Relaxed structures from a DFT study of a Si dangling bond (backed by two C and one N) near the interface of nitrided SiO2 on 4H-SiC(11-20)

They can include metastable forms and reference structures, such as a clean host or a free molecule. Learned potentials proposed many of the starting structures, and made any amorphous part.

A reaction's end (C68FH5N12O60Si107), relaxed in r2SCAN:
253
Lattice="10.6618 0 0 0 10.0772 0 0.2082 1.0451 27.3764" pbc="T T T"
Si 2.635 0.174 0.594
C 2.723 2.136 0.565
Si 0.948 2.887 0.633
Si 8.016 0.406 0.721
Si 9.95 5.391 0.679
Si 6.196 7.823 0.706
C 6.302 9.696 0.696
Si 6.269 2.861 0.781
N 0.876 4.649 0.849
Si 4.589 5.295 0.779
Si 0.935 7.847 0.766
N 1.004 9.61 0.845
N 7.854 2.157 0.904
N 6.213 4.613 0.896
N 4.623 7.046 0.905
N 10.009 7.142 0.894
C 0.04 2.134 2.128
C 8.934 4.674 2.121
C 7.204 7.179 2.148
C 3.617 9.666 2.124
Si 0.074 0.245 2.165
Si 5.374 0.27 2.194
C 5.347 2.153 2.242
Si 3.582 2.751 2.202
Si 8.911 2.783 2.171
C 3.582 4.648 2.218
Si 1.819 5.28 2.199
Si 7.165 5.292 2.195
C 1.873 7.16 2.216
Si 3.644 7.76 2.205
Si 8.978 7.806 2.175
C 8.961 9.707 2.151
Si 2.717 0.225 3.706
Si 8.067 0.255 3.728
C 2.692 2.124 3.724
C 8.062 2.157 3.744
Si 0.916 2.759 3.717
C 0.933 4.651 3.743
Si 9.82 5.29 3.721
C 9.828 7.191 3.744
Si 0.955 7.8 3.749
Si 6.296 7.806 3.728
C 0.936 9.693 3.735
C 6.284 9.698 3.723
Si 6.269 2.774 3.758
C 6.283 4.668 3.755
Si 4.493 5.281 3.759
C 4.515 7.182 3.763
Si 0.058 0.246 5.276
Si 5.391 0.246 5.266
C 0.047 2.14 5.269
C 5.378 2.141 5.283
Si 3.597 2.758 5.271
Si 8.936 2.768 5.282
C 3.601 4.647 5.286
C 8.937 4.658 5.268
Si 1.824 5.28 5.28
Si 7.162 5.29 5.285
C 1.839 7.177 5.283
C 7.173 7.184 5.271
Si 3.617 7.803 5.286
Si 8.947 7.807 5.279
C 3.611 9.692 5.26
C 8.943 9.695 5.271
C 2.713 2.139 6.815
C 8.044 2.144 6.819
Si 0.937 2.763 6.809
Si 6.267 2.768 6.816
C 0.938 4.652 6.818
C 6.271 4.657 6.82
Si 4.493 5.283 6.821
Si 9.827 5.287 6.81
C 4.501 7.18 6.824
C 9.833 7.181 6.814
Si 0.948 7.803 6.815
Si 6.277 7.806 6.807
C 0.944 9.692 6.82
C 6.274 9.694 6.806
Si 2.719 10.323 6.808
Si 8.051 10.327 6.81
C 5.376 2.143 8.347
C 10.71 2.139 8.348
C 8.935 4.653 8.35
C 1.836 7.179 8.348
C 7.167 7.182 8.341
Si 8.944 7.804 8.347
C 8.941 9.693 8.35
Si 5.384 10.326 8.342
Si 3.6 2.765 8.357
Si 8.933 2.765 8.356
C 3.603 4.654 8.356
Si 1.827 5.284 8.353
Si 7.161 5.288 8.352
Si 3.611 7.805 8.359
C 3.606 9.695 8.353
Si 10.717 10.323 8.363
C 2.708 2.141 9.904
C 8.037 2.141 9.895
Si 0.929 2.76 9.889
Si 6.26 2.769 9.881
C 0.935 4.649 9.889
C 6.269 4.658 9.888
Si 4.494 5.287 9.891
Si 9.821 5.282 9.89
C 4.506 7.184 9.899
C 9.836 7.177 9.879
Si 0.953 7.8 9.883
Si 6.282 7.807 9.877
C 0.944 9.69 9.915
C 6.274 9.695 9.873
Si 2.72 10.322 9.902
Si 8.052 10.324 9.889
C 10.7 2.135 11.422
C 5.375 2.153 11.412
Si 3.587 2.77 11.447
Si 8.917 2.753 11.439
C 8.921 4.647 11.435
C 3.614 4.662 11.428
Si 1.829 5.274 11.421
Si 7.146 5.292 11.426
C 1.846 7.18 11.407
C 7.173 7.188 11.407
Si 3.627 7.805 11.445
Si 8.961 7.805 11.412
C 3.607 9.701 11.45
C 8.936 9.697 11.43
Si 5.394 10.329 11.406
Si 10.714 10.314 11.467
Si 9.842 5.291 12.947
C 9.883 7.176 12.942
C 6.289 9.699 12.945
C 2.66 2.148 13.031
C 8.011 2.135 13.014
Si 0.887 2.726 12.988
Si 6.24 2.776 12.968
C 0.926 4.63 12.969
C 6.261 4.665 13.002
Si 4.476 5.295 12.991
C 4.548 7.178 13.014
Si 0.991 7.794 12.964
Si 6.314 7.803 12.967
Si 2.701 10.339 13.001
Si 8.066 10.304 12.997
C 0.945 9.682 13.073
N 5.219 2.143 14.247
N 2.009 7.112 14.229
N 10.545 2.004 14.28
N 3.486 4.629 14.306
N 7.319 7.139 14.264
N 9.002 9.583 14.334
Si 1.876 5.379 14.406
Si 7.235 5.38 14.449
Si 8.929 7.825 14.417
Si 5.343 10.456 14.37
Si 8.986 2.785 14.47
Si 3.639 2.876 14.462
C 8.995 4.671 14.542
Si 3.584 7.824 14.484
C 3.644 9.69 14.477
Si 10.586 10.333 14.56
H 3.138 10.047 15.384
O 6.327 10.086 15.582
O 0.912 5.179 15.728
O 9.65 7.133 15.72
F 8.3 2.223 15.797
O 6.452 4.909 15.78
Si 9.971 5.525 15.919
O 4.155 7.315 15.919
O 3.138 2.519 15.989
O 0.425 9.946 16.092
H 10.764 3.003 16.462
H 10.138 2.963 16.846
O 4.166 4.667 17.123
Si 5.753 5.024 17.212
Si 6.394 9.986 17.164
Si 3.346 3.307 17.413
O 9.5 5.173 17.427
Si 4.652 7.564 17.436
O 5.138 9.089 17.635
O 7.772 9.298 17.583
O 5.873 6.543 17.734
Si 0.547 9.913 17.731
O 6.407 1.37 17.794
O 1.91 3.555 18.078
O 6.425 3.971 18.228
O 1.965 9.293 18.203
O 0.483 1.336 18.285
O 4.231 2.488 18.504
O 3.488 7.27 18.518
O 10.076 9.085 18.556
Si 5.841 2.544 18.709
Si 0.969 2.656 19.044
Si 9.87 5.028 18.992
Si 8.526 9.248 19.004
O 0.451 6.017 19.339
Si 2.761 8.455 19.343
O 10.307 3.519 19.382
O 7.889 7.997 19.803
O 8.629 5.469 19.944
O 8.275 10.563 19.934
O 3.916 9.33 20.056
O 6.322 2.323 20.22
O 1.849 2.257 20.33
O 1.802 7.882 20.517
Si 0.67 6.768 20.76
Si 8.44 6.852 20.788
Si 7.216 1.186 20.951
O 9.911 7.394 21.241
O 6.147 10.13 21.434
Si 4.559 9.777 21.466
Si 2.38 1.857 21.78
O 3.765 1.046 21.852
O 1.044 5.694 21.919
O 8.06 1.943 22.115
O 7.473 6.624 22.052
O 1.195 0.991 22.481
O 4.305 8.577 22.523
O 9.69 4.093 22.637
O 2.684 3.175 22.67
O 7.008 4.21 22.934
Si 8.328 3.262 23.028
Si 0.177 5.136 23.173
Si 6.837 5.785 23.298
O 5.301 6.3 23.552
Si 4.94 7.879 23.831
O 10.161 6.347 23.97
O 6.392 8.53 24.049
Si 1.029 10.845 24.074
Si 2.314 3.392 24.225
O 1.188 4.531 24.27
O 10.139 10.714 24.432
O 1.915 9.585 24.52
O 8.585 2.782 24.562
O 7.676 5.972 24.683
O 1.65 2.053 24.844
O 8.882 8.25 25.043
O 7.563 10.519 25.01
O 3.603 3.754 25.106
Si 9.086 6.649 25.117
O 4.011 8.221 25.127
Si 8.898 1.329 25.188
Si 7.43 8.931 25.191
Si 2.856 9.171 25.766
Si 4.047 4.002 26.631
O 9.533 6.12 26.581
O 6.903 8.401 26.618
O 3.398 10.491 26.612
O 9.172 1.319 26.775
O 5.599 3.481 26.831
H 0.413 3.62 26.776
O 4.114 5.63 26.848
O 1.891 8.369 26.792
H 5.971 11.087 27.181

A reaction's end (C68FH5N12O60Si107), relaxed in HSE06:
253
Lattice="10.6618 0 0 0 10.0772 0 0.2082 1.0451 27.3764" pbc="T T T"
Si 2.639 0.172 0.604
C 2.729 2.132 0.57
Si 0.956 2.884 0.644
Si 8.019 0.405 0.729
Si 9.959 5.389 0.684
Si 6.205 7.818 0.717
C 6.308 9.691 0.706
Si 6.269 2.854 0.79
Si 4.597 5.285 0.788
Si 0.944 7.845 0.774
N 7.853 2.152 0.916
N 0.881 4.645 0.857
N 6.217 4.604 0.905
N 4.636 7.036 0.915
N 10.022 7.137 0.905
N 1.012 9.606 0.857
C 0.045 2.129 2.132
C 8.94 4.668 2.122
C 3.625 9.659 2.127
Si 0.082 0.239 2.172
Si 5.381 0.264 2.201
C 5.35 2.146 2.248
Si 3.587 2.745 2.204
Si 8.916 2.778 2.176
C 3.587 4.641 2.223
Si 1.824 5.274 2.204
Si 7.171 5.284 2.2
C 1.885 7.154 2.218
C 7.215 7.171 2.152
Si 3.655 7.752 2.209
Si 8.989 7.799 2.181
C 8.969 9.701 2.154
Si 2.725 0.218 3.706
Si 8.075 0.249 3.728
C 2.697 2.117 3.724
C 8.068 2.151 3.746
Si 0.923 2.752 3.718
C 0.94 4.645 3.744
Si 9.828 5.284 3.72
C 9.839 7.184 3.745
Si 0.965 7.794 3.749
Si 6.307 7.798 3.728
C 0.945 9.687 3.737
C 6.293 9.691 3.724
Si 6.277 2.767 3.76
C 6.291 4.661 3.756
Si 4.501 5.275 3.759
C 4.527 7.175 3.764
Si 0.066 0.24 5.275
Si 5.4 0.239 5.264
C 0.054 2.133 5.267
C 5.385 2.134 5.28
Si 3.604 2.75 5.267
Si 8.944 2.762 5.28
C 3.61 4.64 5.283
C 8.945 4.651 5.264
Si 1.834 5.273 5.277
Si 7.172 5.284 5.283
C 1.85 7.17 5.279
C 7.184 7.177 5.268
Si 3.628 7.797 5.283
Si 8.957 7.801 5.277
C 3.621 9.686 5.256
C 8.952 9.689 5.268
C 2.721 2.132 6.809
C 8.052 2.137 6.813
Si 0.946 2.757 6.804
Si 6.276 2.761 6.811
C 0.948 4.645 6.811
C 6.28 4.65 6.815
Si 4.504 5.277 6.814
Si 9.838 5.281 6.804
C 4.513 7.173 6.817
C 9.845 7.174 6.808
Si 0.958 7.797 6.808
Si 6.288 7.799 6.801
C 0.954 9.685 6.815
C 6.284 9.687 6.8
Si 2.728 10.317 6.802
Si 8.06 10.32 6.805
C 5.385 2.136 8.338
C 10.719 2.132 8.341
Si 3.61 2.758 8.349
Si 8.943 2.758 8.348
C 3.613 4.647 8.346
C 8.946 4.647 8.34
Si 1.838 5.278 8.343
Si 7.172 5.282 8.345
C 1.849 7.172 8.336
C 7.18 7.174 8.33
Si 3.623 7.798 8.349
Si 8.955 7.797 8.338
C 3.617 9.688 8.343
C 8.952 9.686 8.341
Si 5.394 10.32 8.333
Si 0.065 10.317 8.355
C 2.717 2.134 9.893
C 8.048 2.135 9.882
Si 0.939 2.752 9.88
Si 6.272 2.762 9.868
C 0.945 4.642 9.874
C 6.28 4.651 9.878
Si 4.507 5.28 9.876
Si 9.832 5.274 9.878
C 4.52 7.177 9.883
C 9.849 7.169 9.866
Si 0.964 7.794 9.868
Si 6.295 7.8 9.863
C 0.955 9.683 9.904
C 6.286 9.688 9.859
Si 2.73 10.315 9.888
Si 8.063 10.318 9.877
C 5.385 2.147 11.395
C 10.71 2.127 11.412
Si 8.926 2.745 11.427
Si 3.598 2.763 11.434
C 8.931 4.64 11.42
C 3.626 4.655 11.41
Si 1.841 5.267 11.402
Si 7.159 5.285 11.415
C 1.86 7.174 11.386
C 7.188 7.18 11.388
Si 3.64 7.797 11.425
Si 8.973 7.798 11.397
C 3.62 9.694 11.431
C 8.95 9.689 11.415
Si 5.406 10.323 11.388
Si 10.725 10.308 11.454
Si 6.257 2.767 12.945
C 0.936 4.623 12.942
Si 9.851 5.283 12.93
C 9.899 7.17 12.923
Si 1.003 7.788 12.938
Si 6.331 7.795 12.943
C 6.305 9.691 12.922
C 2.672 2.142 13.015
C 8.025 2.126 12.987
Si 0.896 2.72 12.978
C 6.273 4.659 12.993
Si 4.488 5.286 12.968
C 4.564 7.169 12.988
Si 2.714 10.335 12.977
Si 8.082 10.298 12.978
C 0.958 9.678 13.058
N 5.233 2.134 14.218
N 2.02 7.101 14.194
N 7.338 7.138 14.236
N 10.575 2.009 14.285
N 3.496 4.619 14.275
N 9.022 9.579 14.317
Si 5.356 10.45 14.339
Si 3.656 2.869 14.441
Si 1.89 5.369 14.369
Si 7.251 5.384 14.44
Si 3.59 7.817 14.444
Si 8.947 7.816 14.397
C 3.658 9.682 14.448
Si 8.987 2.766 14.481
C 9.006 4.671 14.519
Si 10.601 10.342 14.541
H 3.153 10.04 15.354
O 6.339 10.088 15.558
H 8.368 2.241 15.7
O 0.929 5.159 15.686
O 9.655 7.113 15.707
O 6.476 4.965 15.794
Si 9.995 5.506 15.888
O 4.14 7.302 15.88
O 3.182 2.516 15.978
O 0.433 9.97 16.088
O 4.148 4.696 17.067
Si 6.318 10.015 17.143
Si 5.727 5.063 17.202
Si 3.347 3.337 17.384
O 9.598 5.095 17.401
Si 4.579 7.584 17.403
O 5.062 9.108 17.575
O 7.692 9.368 17.622
O 6.213 1.404 17.723
Si 0.511 9.996 17.719
O 5.79 6.573 17.757
F 8.62 2.389 17.87
H 9.48 2.048 18.023
O 1.895 3.569 18.024
O 0.346 1.473 18.197
O 6.374 4.018 18.234
O 1.926 9.483 18.296
O 3.363 7.353 18.442
O 10.031 9.174 18.524
O 4.183 2.591 18.555
Si 5.801 2.586 18.703
Si 1.004 2.702 19.043
Si 9.911 5.06 18.98
Si 8.486 9.284 19.01
O 0.445 6.108 19.311
Si 2.729 8.531 19.344
O 10.418 3.608 19.49
O 7.882 8.003 19.777
O 8.646 5.497 19.899
O 8.271 10.56 19.984
O 3.947 9.313 20.057
O 6.315 2.322 20.192
O 1.873 2.172 20.279
O 1.777 7.95 20.519
Si 0.655 6.823 20.749
Si 8.435 6.863 20.762
Si 7.204 1.214 20.96
O 9.889 7.424 21.235
Si 4.567 9.773 21.472
O 6.142 10.161 21.456
Si 2.378 1.842 21.764
O 3.75 1.023 21.858
O 1.026 5.733 21.893
O 7.464 6.62 22.02
O 8.048 1.985 22.11
O 1.182 1.001 22.471
O 4.319 8.573 22.523
O 2.687 3.172 22.633
O 9.684 4.129 22.659
O 7.004 4.229 22.945
Si 8.325 3.288 23.037
Si 0.185 5.169 23.162
Si 6.846 5.806 23.29
O 5.312 6.314 23.558
Si 4.943 7.888 23.839
O 10.195 6.375 23.985
O 6.393 8.538 24.064
Si 1.024 10.864 24.066
Si 2.333 3.405 24.193
O 1.225 4.558 24.224
O 10.139 10.739 24.434
O 1.907 9.609 24.523
O 8.577 2.788 24.562
O 7.704 5.997 24.658
O 1.652 2.079 24.812
O 7.565 10.525 25.014
O 3.608 3.754 25.101
Si 9.106 6.67 25.118
O 4 8.238 25.12
O 8.889 8.266 25.053
Si 8.893 1.34 25.191
Si 7.434 8.938 25.201
Si 2.847 9.186 25.765
Si 4.051 3.997 26.631
O 9.544 6.135 26.582
O 6.911 8.409 26.627
O 3.392 10.497 26.615
O 9.164 1.33 26.776
O 5.6 3.477 26.839
H 0.427 3.622 26.782
O 1.889 8.381 26.79
O 4.122 5.622 26.856
H 5.978 11.081 27.192

A reaction's end (C68FH5N12O60Si107), relaxed in HSE06:
253
Lattice="10.6618 0 0 0 10.0772 0 0.2082 1.0451 27.3764" pbc="T T T"
Si 2.64 0.171 0.604
C 2.731 2.132 0.569
Si 0.958 2.884 0.643
Si 8.021 0.404 0.733
Si 9.96 5.389 0.685
Si 6.207 7.817 0.717
C 6.31 9.69 0.709
Si 6.271 2.853 0.791
Si 4.599 5.284 0.787
Si 0.946 7.845 0.775
N 7.855 2.151 0.92
N 0.882 4.644 0.859
N 6.219 4.604 0.906
N 4.638 7.035 0.916
N 10.024 7.137 0.908
N 1.014 9.606 0.86
C 0.047 2.129 2.134
C 8.942 4.669 2.124
C 3.627 9.659 2.129
Si 0.083 0.239 2.174
Si 5.383 0.264 2.203
C 5.351 2.146 2.249
Si 3.588 2.744 2.203
Si 8.918 2.778 2.178
C 3.589 4.641 2.223
Si 1.826 5.274 2.204
Si 7.173 5.284 2.201
C 1.887 7.154 2.22
C 7.217 7.171 2.154
Si 3.657 7.752 2.21
Si 8.991 7.799 2.183
C 8.971 9.701 2.159
Si 2.727 0.218 3.707
Si 8.077 0.249 3.731
C 2.699 2.117 3.724
C 8.07 2.151 3.749
Si 0.925 2.752 3.718
C 0.942 4.645 3.746
Si 9.83 5.284 3.722
C 9.841 7.184 3.748
Si 0.967 7.794 3.75
Si 6.309 7.798 3.729
C 0.947 9.687 3.739
C 6.295 9.691 3.727
Si 6.279 2.767 3.76
C 6.293 4.661 3.758
Si 4.503 5.275 3.759
C 4.529 7.175 3.765
Si 0.068 0.24 5.277
Si 5.402 0.24 5.266
C 0.056 2.134 5.268
C 5.387 2.135 5.282
Si 3.607 2.751 5.267
Si 8.946 2.762 5.283
C 3.612 4.641 5.284
C 8.947 4.652 5.267
Si 1.836 5.274 5.277
Si 7.174 5.285 5.285
C 1.852 7.171 5.28
C 7.186 7.178 5.27
Si 3.63 7.797 5.284
Si 8.959 7.801 5.279
C 3.623 9.686 5.258
C 8.954 9.69 5.272
C 2.723 2.133 6.809
C 8.054 2.138 6.819
Si 0.948 2.757 6.804
Si 6.278 2.762 6.811
C 0.95 4.646 6.812
C 6.283 4.651 6.818
Si 4.506 5.278 6.815
Si 9.84 5.282 6.806
C 4.515 7.174 6.819
C 9.847 7.175 6.811
Si 0.961 7.798 6.81
Si 6.29 7.8 6.802
C 0.956 9.686 6.817
C 6.286 9.688 6.805
Si 2.731 10.317 6.804
Si 8.063 10.321 6.809
C 5.387 2.138 8.337
C 10.721 2.133 8.34
Si 3.612 2.759 8.348
C 3.615 4.648 8.348
C 8.948 4.648 8.344
Si 1.84 5.279 8.343
Si 7.175 5.284 8.348
C 1.851 7.173 8.338
C 7.183 7.176 8.332
Si 8.957 7.799 8.341
C 3.62 9.689 8.346
C 8.954 9.688 8.346
Si 5.396 10.321 8.337
Si 8.946 2.759 8.353
Si 3.625 7.799 8.351
Si 0.067 10.318 8.357
C 2.719 2.135 9.892
C 8.049 2.136 9.893
Si 0.94 2.754 9.878
Si 6.275 2.765 9.864
C 0.947 4.643 9.876
C 6.283 4.654 9.883
Si 4.509 5.282 9.878
Si 9.833 5.276 9.881
C 4.523 7.178 9.886
C 9.851 7.171 9.869
Si 0.967 7.795 9.87
Si 6.297 7.801 9.864
C 0.958 9.684 9.905
C 6.289 9.689 9.868
Si 2.734 10.316 9.891
Si 8.065 10.319 9.883
C 10.706 2.128 11.406
C 5.395 2.15 11.386
Si 8.927 2.747 11.439
Si 3.603 2.763 11.43
C 8.93 4.641 11.425
C 3.63 4.656 11.412
Si 1.845 5.269 11.402
Si 7.159 5.288 11.423
C 1.866 7.175 11.387
C 7.19 7.184 11.389
Si 3.645 7.799 11.428
Si 8.976 7.801 11.4
C 3.625 9.696 11.435
C 8.949 9.694 11.423
Si 5.411 10.326 11.4
Si 10.727 10.308 11.455
Si 6.252 2.772 12.941
C 0.937 4.624 12.941
Si 9.855 5.287 12.928
C 9.906 7.171 12.923
Si 1.011 7.788 12.939
Si 6.335 7.801 12.945
C 6.308 9.695 12.948
C 2.661 2.139 12.998
C 8.028 2.13 13.036
Si 0.901 2.722 12.959
C 6.275 4.663 13.012
Si 4.489 5.289 12.973
C 4.569 7.171 12.992
Si 2.715 10.332 12.979
Si 8.086 10.299 12.994
C 0.961 9.676 13.054
N 5.177 2.12 14.149
N 2.025 7.1 14.198
N 7.353 7.154 14.225
N 10.594 2.01 14.268
N 3.49 4.62 14.274
N 9.029 9.581 14.319
Si 3.624 2.87 14.425
Si 1.887 5.37 14.372
Si 8.959 7.823 14.396
Si 5.343 10.456 14.355
Si 9.046 2.787 14.474
C 9.011 4.67 14.523
Si 7.257 5.407 14.453
Si 3.597 7.811 14.455
C 3.653 9.676 14.458
Si 10.613 10.335 14.541
H 3.144 10.03 15.363
O 6.298 10.232 15.628
O 0.928 5.159 15.69
O 9.663 7.118 15.702
O 6.519 5.102 15.847
F 8.563 2.23 15.886
H 5.994 2.708 15.92
Si 9.996 5.513 15.889
O 4.169 7.29 15.882
O 3.17 2.522 15.968
O 0.451 9.932 16.064
H 6.57 2.788 16.367
O 4.183 4.67 17.075
Si 5.751 5.065 17.249
Si 6.34 10.005 17.201
Si 3.348 3.328 17.385
O 9.561 5.1 17.387
Si 4.58 7.572 17.418
O 5.067 9.096 17.575
O 7.714 9.297 17.596
Si 0.516 10.008 17.703
O 5.771 6.564 17.837
O 6.359 1.296 18.01
O 1.913 3.592 18.047
O 0.404 1.477 18.11
O 6.402 4.002 18.275
O 1.921 9.456 18.282
O 3.341 7.333 18.424
O 4.21 2.536 18.512
O 10.039 9.201 18.535
Si 5.807 2.581 18.779
Si 0.951 2.696 18.993
Si 9.878 5.057 18.968
Si 8.494 9.315 19.006
O 0.436 6.07 19.316
Si 2.716 8.51 19.332
O 10.327 3.573 19.411
O 7.896 8.058 19.822
O 8.619 5.526 19.878
O 8.245 10.622 19.943
O 3.946 9.274 20.045
O 1.796 2.205 20.275
O 6.289 2.408 20.297
O 1.774 7.923 20.512
Si 0.656 6.795 20.749
Si 8.433 6.88 20.767
Si 7.191 1.238 20.969
O 9.898 7.401 21.245
Si 4.553 9.776 21.45
O 6.128 10.172 21.434
Si 2.343 1.849 21.736
O 3.718 1.027 21.79
O 1.033 5.712 21.897
O 7.465 6.621 22.023
O 8.055 1.966 22.135
O 1.171 0.995 22.469
O 4.315 8.598 22.529
O 2.679 3.162 22.626
O 9.684 4.12 22.661
Si 8.327 3.282 23.047
O 7.008 4.227 22.953
Si 0.187 5.157 23.166
Si 6.846 5.806 23.29
O 5.313 6.323 23.552
Si 4.945 7.898 23.835
O 10.196 6.364 23.988
O 6.396 8.544 24.063
Si 1.026 10.859 24.063
Si 2.336 3.396 24.188
O 1.224 4.546 24.231
O 10.143 10.737 24.443
O 1.908 9.602 24.522
O 8.582 2.791 24.575
O 7.7 5.999 24.662
O 1.66 2.069 24.812
O 7.57 10.525 25.024
O 3.611 3.749 25.097
Si 9.106 6.666 25.118
O 4.005 8.24 25.122
O 8.892 8.264 25.052
Si 8.899 1.34 25.198
Si 7.438 8.938 25.202
Si 2.849 9.185 25.764
Si 4.053 3.995 26.626
O 9.543 6.135 26.584
O 6.915 8.407 26.628
O 3.393 10.496 26.616
O 9.171 1.329 26.784
O 5.602 3.476 26.84
H 0.427 3.622 26.783
O 1.892 8.381 26.792
O 4.124 5.62 26.856
H 5.981 11.081 27.194
